Relaxed structures: P63/mmc La(0001) on Im-3m Fe(110)

6 cells of La(0001) on 12 of Fe(110), with [11-20] along [1-1-1]; the film is strained by −0.8% and −4.6% in the plane and +3.8% along its normal. The learned potential PET-MAD placed the film on the substrate, for up to three pairs of terminations. DFT then relaxed up to 6 Å on each side of the interface, with the rest of the substrate held and the rest of the film rigid, and the same atoms of each slab alone.

The strained slab of P63/mmc La(0001) alone (La24), relaxed in r2SCAN+rVV10:
24
Lattice="-7.4174 0 0 -1.6483 -9.3243 0 0 0 22.4" pbc="T T F"
La -7.403 -2.743 6.843
La -7.257 -8.962 6.906
La -3.532 -8.988 6.859
La -5.47 -5.873 6.872
La -1.759 -5.839 6.88
La -3.643 -2.74 6.852
La -7.478 -6.785 9.733
La -3.77 -6.8 9.713
La -5.68 -3.685 9.693
La -1.973 -3.675 9.731
La -3.901 -0.573 9.729
La -0.209 -0.587 9.743
La -5.587 -6.522 12.883
La -1.878 -6.522 12.883
La -7.51 -3.414 12.883
La -3.801 -3.414 12.883
La -5.724 -0.306 12.883
La -2.015 -0.306 12.883
La -5.497 -8.322 15.597
La -1.788 -8.322 15.597
La -7.42 -5.214 15.597
La -3.711 -5.214 15.597
La -5.634 -2.106 15.597
La -1.926 -2.106 15.597
